Relaxed structures from a DFT study of vanadium (V, which isn't a vacancy) on C's site in C (Fd-3m)

They can include metastable forms and reference structures, such as a clean host or a free molecule. Learned potentials proposed many of the starting structures, and made any amorphous part.

A periodic cell (C255V, charge +1), relaxed in r2SCAN:
256
Lattice="-7.1201 7.1201 7.1201 7.1201 -7.1201 7.1201 7.1201 7.1201 -7.1201" pbc="T T T"
C 6.228 6.224 -6.222
C 7.121 5.337 -5.335
C 5.339 7.12 -5.338
C 6.232 4.45 -4.447
C 4.45 6.231 -4.449
C 3.582 3.58 -3.559
C 7.121 3.56 -3.558
C 5.345 5.345 -3.559
C 2.713 2.709 -2.667
C 6.233 2.671 -2.668
C 9.787 2.671 -2.672
C 4.462 4.461 -2.67
C 8.01 4.45 -2.669
C 6.231 6.232 -2.671
C 4.448 8.011 -2.674
C 3.582 1.789 -1.77
C 7.121 1.781 -1.778
C 10.677 1.78 -1.779
C 1.795 3.576 -1.777
C 5.347 3.564 -1.779
C 8.899 3.561 -1.778
C 3.563 5.345 -1.783
C 7.12 5.341 -1.78
C 5.338 7.122 -1.785
C 3.555 8.901 -1.787
C 1.78 10.673 -1.778
C 2.713 0.892 -0.85
C 6.233 0.891 -0.888
C 9.787 0.888 -0.889
C 0.912 2.694 -0.866
C 4.462 2.675 -0.884
C 8.01 2.671 -0.888
C 2.676 4.459 -0.886
C 6.232 4.451 -0.891
C 4.446 6.232 -0.897
C 2.658 8.01 -0.902
C 0.886 9.782 -0.887
C 0.006 -0.007 0.011
C 3.582 0.001 0.021
C 7.121 0.002 0
C 10.671 -0.003 0.009
C 1.795 1.782 0.016
C 5.347 1.781 0.005
C 8.899 1.782 0.002
C 0.002 3.568 0.009
C 3.564 3.562 0.003
C 7.119 3.562 0.002
C 1.778 5.342 0.001
C 5.337 5.339 -0.007
C 3.539 7.121 -0.023
C 1.774 8.897 -0.004
C -0.002 10.657 0.021
C 4.409 8.012 0.846
C 2.674 -0.889 0.896
C 6.232 -0.887 0.89
C 9.785 -0.891 0.895
C 0.894 0.891 0.898
C 4.462 0.889 0.902
C 8.01 0.891 0.891
C 11.568 0.888 0.892
C -0.889 2.671 0.892
C 2.676 2.673 0.899
C 6.232 2.668 0.891
C 9.788 2.672 0.892
C 4.45 4.45 0.89
C 0.89 4.454 0.895
C 8.003 4.453 0.894
C -0.892 6.229 0.891
C 2.663 6.231 0.886
C 6.222 6.23 0.875
C 0.886 8.007 0.89
C -0.891 9.777 0.902
C 2.66 9.793 0.884
C 0.888 11.565 0.896
C 5.294 7.123 1.715
C 3.559 -1.778 1.781
C 7.121 -1.776 1.778
C 10.679 -1.779 1.783
C 1.781 -0.002 1.785
C 5.345 0 1.786
C 8.898 0.001 1.782
C -0.001 1.78 1.782
C 3.563 1.777 1.786
C 7.12 1.78 1.782
C 10.678 1.782 1.78
C 1.778 3.56 1.783
C 5.337 3.553 1.78
C 8.895 3.565 1.784
C -0.002 5.341 1.782
C 3.553 5.336 1.777
C 7.107 5.351 1.791
C -1.781 7.119 1.782
C 1.775 7.118 1.778
C -0.002 8.894 1.786
C 3.543 8.902 1.765
C -1.778 10.676 1.786
C 1.777 10.68 1.781
C 2.665 -2.666 2.669
C 6.228 -2.663 2.665
C 9.794 -2.664 2.671
C 0.889 -0.89 2.672
C 4.45 -0.889 2.672
C 8.009 -0.888 2.67
C -0.891 0.89 2.671
C 2.669 0.887 2.673
C 6.231 0.888 2.673
C 9.789 0.891 2.669
C 0.888 2.669 2.671
C 4.446 2.662 2.673
C 8.008 2.668 2.671
C 2.663 4.445 2.671
C 6.222 4.435 2.67
C -0.892 4.45 2.669
C -2.67 6.231 2.671
C 0.887 6.23 2.67
C 4.437 6.226 2.667
C -0.889 8.008 2.673
C 2.662 8.011 2.665
C -2.663 9.793 2.673
C 0.888 9.789 2.672
C 3.551 -3.552 3.557
C 7.126 -3.549 3.553
C 1.778 -1.779 3.562
C 5.339 -1.778 3.56
C 8.902 -1.776 3.559
C -0.001 0 3.56
C 3.559 -0.002 3.562
C 7.119 0 3.561
C 10.679 0.002 3.558
C -1.782 1.781 3.558
C 1.774 1.773 3.561
C 5.338 1.774 3.562
C 8.898 1.78 3.559
C 3.539 3.537 3.562
C -0.003 3.56 3.558
C 7.117 3.552 3.563
C -1.781 5.341 3.559
C 1.775 5.337 3.559
C 5.294 5.275 3.564
C -3.553 7.122 3.563
C -0.001 7.12 3.561
C 3.548 7.113 3.553
C -1.776 8.901 3.562
C 1.777 8.9 3.56
C 6.24 -4.433 4.439
C 4.448 -2.668 4.448
C 9.789 -0.887 4.448
C 0.886 0.887 4.449
C 8.006 0.888 4.448
C -0.892 2.671 4.446
C 2.658 2.657 4.45
C 9.788 2.668 4.448
C 0.886 4.45 4.448
C -2.67 4.451 4.448
C -0.889 6.232 4.448
C 4.431 7.999 4.439
C 8.015 -2.663 4.451
C 2.668 -0.891 4.451
C 6.229 -0.89 4.451
C 4.448 0.886 4.452
C 6.226 2.661 4.454
C 4.409 4.405 4.453
C 8.009 4.435 4.458
C -4.436 6.23 4.458
C 2.661 6.224 4.451
C -2.662 8.013 4.454
C 0.889 8.01 4.451
C 6.104 5.985 4.576
C 5.339 -3.558 5.341
C 3.558 -1.78 5.342
C 7.119 -1.778 5.34
C 1.778 -0.002 5.34
C 5.338 -0.002 5.342
C 8.894 0 5.334
C -0.003 1.781 5.335
C 3.555 1.772 5.341
C 7.117 1.774 5.341
C 5.33 3.537 5.35
C -1.782 3.564 5.333
C 1.774 3.556 5.337
C -3.554 5.339 5.342
C -0.002 5.345 5.334
C 3.543 5.324 5.343
C -1.776 7.122 5.341
C 1.777 7.12 5.34
C 7.152 -5.309 5.371
C 7.116 5.275 5.386
C -5.276 7.123 5.386
C 5.308 7.087 5.371
C 6.24 -6.241 6.248
C 4.451 -4.452 6.229
C 2.668 -2.669 6.233
C 6.231 -2.668 6.231
C 0.888 -0.889 6.229
C 4.448 -0.891 6.232
C 8.008 -0.889 6.229
C -0.894 0.893 6.221
C 2.668 0.887 6.229
C 6.228 0.886 6.232
C -2.676 2.675 6.218
C 0.886 2.673 6.223
C 4.444 2.657 6.236
C -4.451 4.45 6.229
C 2.66 4.443 6.234
C -0.891 4.461 6.218
C -6.227 6.226 6.243
C -2.663 6.232 6.233
C 0.888 6.231 6.229
C 6.227 4.405 6.27
C 4.425 6.207 6.254
C 5.339 -5.34 7.122
C 3.558 -3.559 7.122
C 1.775 -1.776 7.125
C 5.337 -1.78 7.122
C -0.003 0.002 7.113
C 3.557 0 7.122
C 7.117 -0.002 7.12
C -1.79 1.789 7.097
C 1.78 1.782 7.113
C 5.338 1.772 7.125
C -3.563 3.562 7.116
C -0.002 3.58 7.097
C 3.557 3.555 7.123
C -5.337 5.336 7.126
C -1.778 5.345 7.117
C 1.777 5.341 7.121
C 5.337 5.324 7.137
C 4.447 -2.669 8.012
C 2.665 -0.884 8.014
C 0.889 0.897 7.995
C 4.45 0.887 8.011
C -0.893 2.709 7.966
C 2.669 2.669 8.01
C 4.446 4.443 8.019
C -2.674 4.459 8.004
C 0.888 4.456 8.006
C -0.004 1.825 8.835
C 5.337 -3.559 8.901
C 3.554 -1.776 8.904
C 1.768 0.012 8.911
C 3.566 1.782 8.9
C -1.783 3.576 8.885
C 1.783 3.566 8.897
C -1.017 1.015 9.545
C 4.448 -4.449 9.789
C 2.665 -2.667 9.796
C 0.886 -0.887 9.794
C 2.684 0.897 9.79
C -2.695 2.694 9.768
C 0.893 2.682 9.787
C -1.812 1.811 10.648
C 3.557 -3.558 10.68
C 1.768 -1.769 10.693
C 1.844 1.825 10.684
V -0.312 0.311 10.992
C 1.134 1.015 11.696

A periodic cell (C255V, net moment 1 μB), relaxed in r2SCAN:
256
Lattice="-7.1201 7.1201 7.1201 7.1201 -7.1201 7.1201 7.1201 7.1201 -7.1201" pbc="T T T"
C 6.228 6.228 -6.226
C 7.119 5.34 -5.338
C 5.34 7.119 -5.338
C 6.23 4.45 -4.448
C 4.451 6.231 -4.449
C 3.576 3.579 -3.557
C 7.119 3.56 -3.56
C 5.344 5.345 -3.559
C 3.561 7.12 -3.56
C 3.576 10.661 -3.563
C 2.701 2.706 -2.669
C 6.231 2.67 -2.67
C 9.786 2.673 -2.672
C 4.459 4.46 -2.67
C 8.009 4.45 -2.671
C 2.67 6.233 -2.67
C 6.232 6.232 -2.671
C 4.451 8.009 -2.671
C 2.673 9.783 -2.672
C 3.572 1.788 -1.775
C 10.678 1.78 -1.781
C 1.787 3.578 -1.772
C 5.344 3.563 -1.78
C 8.899 3.557 -1.784
C 3.563 5.345 -1.779
C 7.12 5.34 -1.782
C 5.34 7.121 -1.781
C 3.558 8.899 -1.783
C 1.78 10.673 -1.779
C 2.695 0.892 -0.864
C 0.891 2.706 -0.858
C 4.456 2.674 -0.886
C 8.009 2.66 -0.9
C 6.232 4.447 -0.893
C 2.674 4.459 -0.885
C 0.889 6.233 -0.889
C 4.449 6.233 -0.892
C 2.663 8.009 -0.896
C 0.888 9.783 -0.887
C 2.667 11.571 -0.892
C 0.885 13.349 -0.883
C -0.001 0 0.004
C 3.572 0.003 0.013
C 7.119 0 -0.001
C 10.667 -0.003 0.013
C 1.785 1.788 0.012
C 5.343 1.779 0.002
C 8.9 1.775 -0.004
C 7.123 3.541 -0.017
C 0.002 3.579 0.017
C 3.562 3.563 0.003
C 1.78 5.345 0.004
C 5.341 5.34 -0.001
C 8.905 5.332 -0.012
C -0.001 7.12 0.001
C 3.547 7.123 -0.012
C 1.776 8.899 -0.001
C -0.004 10.661 0.017
C 1.778 12.46 0.002
C 2.67 -0.887 0.893
C 6.229 -0.888 0.889
C 9.783 -0.889 0.897
C 0.891 0.892 0.894
C 4.456 0.889 0.897
C 8.01 0.888 0.889
C 11.569 0.887 0.893
C -0.888 2.673 0.894
C 2.673 2.674 0.897
C 6.231 2.663 0.887
C 9.794 2.661 0.886
C 8.011 4.414 0.858
C 0.889 4.46 0.9
C 4.452 4.451 0.893
C -0.889 6.231 0.892
C 2.667 6.233 0.89
C 6.234 6.229 0.883
C 0.888 8.009 0.892
C 4.424 8.012 0.864
C -0.89 9.78 0.9
C 2.663 9.794 0.887
C 0.887 11.568 0.894
C 7.136 5.295 1.743
C 3.556 -1.775 1.78
C 7.119 -1.776 1.779
C 10.678 -1.779 1.783
C 1.779 0.001 1.782
C 5.342 0.001 1.783
C 8.897 -0.001 1.783
C 0 1.78 1.782
C 3.561 1.779 1.783
C 7.12 1.776 1.779
C 10.683 1.775 1.78
C 8.907 3.542 1.773
C -1.777 3.557 1.781
C 1.779 3.563 1.784
C 5.339 3.553 1.78
C 0 5.345 1.785
C 3.558 5.34 1.782
C -1.779 7.119 1.781
C 1.778 7.121 1.781
C 5.312 7.134 1.753
C -0.002 8.895 1.785
C 3.547 8.908 1.775
C -1.78 10.677 1.784
C 1.775 10.683 1.781
C 8.156 6.066 2.524
C 2.66 -2.66 2.67
C 6.227 -2.661 2.668
C 9.793 -2.663 2.672
C 0.887 -0.888 2.671
C 4.448 -0.888 2.67
C 8.009 -0.888 2.671
C -0.888 0.888 2.671
C 2.668 0.889 2.671
C 6.23 0.888 2.671
C 9.791 0.888 2.67
C -2.661 2.66 2.67
C 0.889 2.67 2.672
C 4.446 2.663 2.672
C 8.012 2.661 2.668
C 2.666 4.447 2.673
C 6.229 4.432 2.67
C 9.822 4.414 2.669
C -0.889 4.45 2.671
C -2.667 6.228 2.669
C 0.889 6.232 2.672
C 4.442 6.229 2.675
C -0.89 8.008 2.672
C 2.665 8.012 2.669
C -2.667 9.793 2.673
C 0.888 9.79 2.671
C 8.937 5.295 3.544
C 3.542 -3.541 3.557
C 7.119 -3.548 3.56
C 1.775 -1.775 3.559
C 5.338 -1.775 3.56
C 8.901 -1.775 3.561
C -0.001 0 3.56
C 3.558 0 3.56
C 7.119 0 3.56
C -1.776 1.775 3.559
C 1.775 1.775 3.561
C 5.338 1.776 3.561
C 8.901 1.776 3.56
C 3.542 3.541 3.563
C 7.119 3.548 3.56
C -0.001 3.56 3.56
C -1.779 5.34 3.56
C 1.778 5.34 3.561
C 5.302 5.295 3.577
C -3.557 7.12 3.56
C -0.001 7.12 3.56
C 3.555 7.12 3.56
C -1.779 8.9 3.561
C 1.778 8.9 3.56
C 4.446 -2.663 4.449
C 2.668 -0.889 4.449
C 6.23 -0.888 4.449
C 0.887 0.888 4.45
C 8.009 0.888 4.449
C -0.89 2.67 4.449
C -2.667 4.447 4.448
C 0.888 4.45 4.45
C -4.443 6.229 4.446
C -0.89 6.232 4.448
C 0.889 8.008 4.448
C 4.442 8.011 4.446
C 6.229 -4.432 4.45
C 8.012 -2.661 4.453
C 4.448 0.888 4.45
C 2.66 2.66 4.45
C 6.227 2.661 4.453
C 4.417 4.414 4.451
C 8.01 4.432 4.45
C 2.665 6.228 4.452
C -2.667 8.012 4.452
C 6.083 6.066 4.597
C 5.339 -3.553 5.341
C 3.561 -1.778 5.337
C 7.12 -1.775 5.341
C 1.779 -0.001 5.339
C 5.342 -0.001 5.338
C 8.897 0.001 5.338
C -0.001 1.78 5.339
C 3.556 1.775 5.341
C 7.119 1.775 5.341
C 5.332 3.542 5.348
C -1.78 3.563 5.336
C 1.775 3.557 5.34
C -3.559 5.34 5.339
C -0.002 5.345 5.335
C 3.547 5.332 5.345
C -1.779 7.121 5.34
C 1.778 7.119 5.34
C 0 8.895 5.335
C 7.136 -5.295 5.378
C 7.103 5.295 5.378
C -5.314 7.134 5.367
C 5.312 7.106 5.367
C 6.234 -6.229 6.238
C 4.452 -4.451 6.228
C 2.673 -2.674 6.224
C 6.231 -2.663 6.233
C 0.891 -0.892 6.226
C 4.456 -0.889 6.224
C -0.892 0.892 6.226
C 2.67 0.887 6.228
C 6.229 0.888 6.231
C -2.674 2.674 6.224
C 0.887 2.673 6.227
C 4.445 2.661 6.235
C 2.663 4.446 6.234
C -0.89 4.46 6.22
C -2.668 6.233 6.23
C 0.888 6.231 6.229
C -0.889 8.009 6.229
C 2.667 8.008 6.23
C 6.228 4.414 6.262
C 4.424 6.228 6.256
C 5.341 -5.34 7.122
C 3.562 -3.563 7.117
C 5.343 -1.779 7.119
C -0.001 0 7.116
C 3.572 -0.003 7.108
C -1.786 1.788 7.108
C 1.778 1.78 7.119
C 5.339 1.775 7.124
C -3.564 3.563 7.117
C -0.004 3.579 7.103
C 3.556 3.557 7.123
C -1.781 5.345 7.116
C 1.776 5.342 7.122
C 5.334 5.332 7.133
C 4.456 -2.674 8.007
C 2.695 -0.892 7.985
C 0.885 0.891 8.003
C 4.452 0.887 8.01
C -0.892 2.706 7.978
C 2.667 2.669 8.013
C 4.446 4.446 8.017
C -2.675 4.459 8.006
C 0.888 4.457 8.007
C 3.572 -1.788 8.895
C 1.807 -0.014 8.873
C -0.017 1.825 8.863
C 3.561 1.78 8.902
C -1.788 3.578 8.893
C 1.78 3.567 8.9
C -1.037 1.054 9.644
C 2.677 0.891 9.795
C -2.703 2.706 9.789
C 0.89 2.688 9.79
V -0.001 0 10.68
C -1.818 1.825 10.664
C 1.817 1.825 10.697
C 1.036 1.054 11.717

A periodic cell (C255V, charge -1, net moment 2 μB), relaxed in r2SCAN:
256
Lattice="-7.1201 7.1201 7.1201 7.1201 -7.1201 7.1201 7.1201 7.1201 -7.1201" pbc="T T T"
C 6.226 6.228 -6.226
C 7.114 5.343 -5.34
C 5.338 7.12 -5.338
C 6.227 4.45 -4.449
C 4.45 6.23 -4.448
C 3.561 3.56 -3.558
C 7.117 3.56 -3.561
C 5.339 5.34 -3.56
C 3.564 7.125 -3.558
C 2.673 2.672 -2.668
C 4.45 4.45 -2.67
C 8.005 4.452 -2.672
C 2.679 6.24 -2.67
C 6.228 6.23 -2.671
C 4.451 8.012 -2.671
C 3.561 1.781 -1.78
C 7.117 1.779 -1.78
C 1.793 3.567 -1.772
C 5.34 3.555 -1.784
C 8.898 3.558 -1.782
C 3.564 5.343 -1.78
C 7.119 5.337 -1.784
C 1.782 7.125 -1.78
C 5.34 7.12 -1.781
C 3.559 8.901 -1.781
C 10.643 1.757 -1.743
C 2.673 0.892 -0.888
C 6.227 0.891 -0.89
C 9.756 0.891 -0.856
C 0.922 2.669 -0.856
C 4.45 2.669 -0.89
C 8.005 2.667 -0.888
C 6.228 4.44 -0.9
C 2.677 4.454 -0.886
C 0.893 6.238 -0.886
C 4.451 6.228 -0.893
C 2.667 8.013 -0.893
C 3.559 0.005 -0.003
C 7.114 0 0.004
C 10.672 -0.007 0.015
C 1.797 1.784 0.018
C 5.339 1.78 0
C 8.881 1.776 0.018
C 0.006 3.567 0.015
C 3.564 3.56 0.004
C 7.119 3.555 -0.003
C 1.783 5.344 0.004
C 5.343 5.322 -0.017
C -0.001 7.125 0.004
C 3.561 7.122 -0.001
C 1.761 8.904 -0.017
C 2.665 -0.882 0.887
C 6.226 -0.886 0.889
C 9.785 -0.894 0.898
C 0.891 0.892 0.894
C 4.45 0.891 0.891
C 7.999 0.891 0.901
C 11.567 0.888 0.895
C -0.889 2.672 0.895
C 2.679 2.669 0.901
C 6.228 2.668 0.891
C 9.787 2.667 0.894
C 4.451 4.446 0.889
C 8.013 4.442 0.887
C 0.893 4.454 0.898
C -0.892 6.24 0.901
C 2.672 6.233 0.893
C 6.228 6.197 0.857
C 0.885 8.013 0.889
C 4.452 8.013 0.884
C 2.636 9.789 0.857
C 0.881 11.574 0.887
C 5.362 7.084 1.744
C 3.523 8.923 1.744
C 3.552 -1.766 1.773
C 7.117 -1.779 1.783
C 10.679 -1.783 1.785
C 1.776 0.005 1.781
C 5.338 0.002 1.78
C 8.896 0 1.785
C -0.001 1.781 1.782
C 3.564 1.781 1.785
C 7.114 1.779 1.785
C 10.679 1.779 1.782
C -1.78 3.56 1.782
C 1.782 3.56 1.785
C 5.34 3.558 1.78
C 8.902 3.555 1.781
C -0.001 5.343 1.785
C 3.561 5.339 1.783
C 7.126 5.326 1.773
C -1.78 7.125 1.785
C 1.778 7.122 1.783
C -0.003 8.901 1.78
C -1.783 10.675 1.785
C 1.765 10.687 1.773
C 6.226 -2.664 2.673
C 9.793 -2.668 2.673
C 2.636 -2.637 2.671
C 0.879 -0.88 2.671
C 4.447 -0.886 2.668
C 8.011 -0.886 2.673
C -0.893 0.892 2.672
C 2.669 0.891 2.671
C 6.227 0.891 2.672
C 9.789 0.891 2.672
C -2.669 2.668 2.672
C 0.889 2.669 2.672
C 4.451 2.669 2.672
C 8.009 2.668 2.671
C -0.892 4.45 2.672
C 2.667 4.446 2.673
C 6.231 4.446 2.668
C -2.67 6.23 2.671
C 0.885 6.228 2.673
C 4.452 6.223 2.673
C -0.892 8.012 2.672
C 2.662 8.013 2.673
C -2.67 9.788 2.672
C 0.884 9.792 2.668
C 3.523 -3.524 3.537
C 7.155 -3.524 3.584
C 1.761 -1.762 3.556
C 5.339 -1.777 3.56
C 8.917 -1.762 3.565
C -0.006 0.005 3.559
C 3.559 0.002 3.559
C 7.119 0.002 3.562
C -1.781 1.78 3.56
C 1.779 1.78 3.56
C 5.339 1.78 3.56
C 8.899 1.78 3.56
C -3.556 3.555 3.559
C -0.006 3.555 3.562
C 3.559 3.558 3.562
C 7.119 3.558 3.559
C -1.781 5.34 3.56
C 1.761 5.322 3.565
C 5.339 5.336 3.56
C -3.559 7.12 3.559
C -0.003 7.12 3.562
C 3.523 7.084 3.584
C -1.781 8.9 3.56
C 1.775 8.9 3.56
V 5.339 8.9 3.561
C 4.452 -2.664 4.448
C 8.042 -2.637 4.45
C 2.667 -0.886 4.448
C 0.889 0.891 4.449
C 4.451 0.891 4.448
C 8.009 0.891 4.45
C -0.893 2.668 4.449
C 2.669 2.668 4.45
C 6.227 2.669 4.449
C 9.789 2.669 4.449
C -2.67 4.45 4.449
C 0.879 4.44 4.45
C 8.011 4.446 4.448
C -4.447 6.228 4.448
C -0.893 6.23 4.45
C 2.636 6.197 4.449
C 6.226 6.223 4.448
C -2.67 8.012 4.448
C -0.892 9.788 4.449
C 2.662 9.787 4.448
C 6.231 -0.886 4.452
C 4.447 4.446 4.452
C 0.884 8.008 4.452
C 6.386 -4.293 4.608
C 4.291 7.852 4.608
C 3.561 -1.779 5.338
C 7.126 -1.766 5.348
C 1.782 0 5.336
C 5.34 0.002 5.34
C -0.001 1.779 5.339
C 3.564 1.779 5.336
C 7.114 1.781 5.336
C -1.782 3.56 5.339
C 1.776 3.555 5.34
C 5.338 3.558 5.341
C 8.896 3.56 5.336
C -3.561 5.343 5.336
C -0.006 5.337 5.34
C 3.552 5.326 5.348
C 7.117 5.339 5.338
C -1.783 7.125 5.336
C 1.765 7.113 5.348
C 7.155 -5.317 5.377
C 5.362 -3.524 5.377
C 5.316 7.084 5.377
C 6.226 -6.228 6.237
C 4.452 -4.453 6.237
C 2.672 -2.673 6.228
C 0.893 -0.894 6.223
C 4.451 -0.886 6.232
C -0.889 0.888 6.226
C 2.679 0.891 6.22
C 6.228 0.891 6.23
C -2.673 2.672 6.226
C 0.891 2.667 6.227
C 4.45 2.668 6.23
C 7.999 2.669 6.22
C 2.665 4.442 6.234
C 6.226 4.446 6.232
C -4.455 4.454 6.223
C -0.894 4.452 6.227
C -2.67 6.24 6.22
C 0.881 6.226 6.234
C 6.228 -2.637 6.264
C 4.45 6.197 6.264
C 7.117 -7.118 7.122
C 5.339 -5.34 7.124
C 3.561 -3.562 7.122
C 1.783 -1.784 7.117
C 5.343 -1.762 7.138
C 0.006 -0.007 7.106
C 3.564 0 7.117
C -1.781 1.78 7.117
C 1.797 1.776 7.103
C 5.339 1.78 7.121
C -3.569 3.567 7.106
C -0.003 3.558 7.119
C 3.559 3.555 7.124
C 7.114 3.56 7.117
C -5.345 5.344 7.117
C 1.775 5.336 7.124
C 5.335 5.322 7.138
C -1.786 5.358 7.103
C 4.451 -2.668 8.014
C 2.677 -0.894 8.007
C 0.922 0.891 7.977
C 4.45 0.891 8.011
C -0.894 2.667 8.004
C 2.673 2.667 8.009
C 6.227 2.669 8.011
C 0.886 4.447 8.013
C 4.45 4.44 8.021
C -2.67 4.483 7.977
C 3.564 -1.783 8.901
C 1.793 -0.007 8.893
C 0.035 1.757 8.864
C 3.561 1.779 8.901
C -1.804 3.596 8.864
C 1.78 3.558 8.903
C -0.734 0.732 9.633
C -2.829 2.828 9.633
C 2.679 -2.68 9.791
C 0.922 -0.923 9.792
C 2.673 0.888 9.789
C 0.895 2.667 9.793
C 1.797 -1.798 10.676
C 0.035 -0.036 10.657
C 1.782 1.78 10.681
C 0.895 0.893 11.568
C 1.78 0.002 12.458
C 0.886 -0.887 13.348
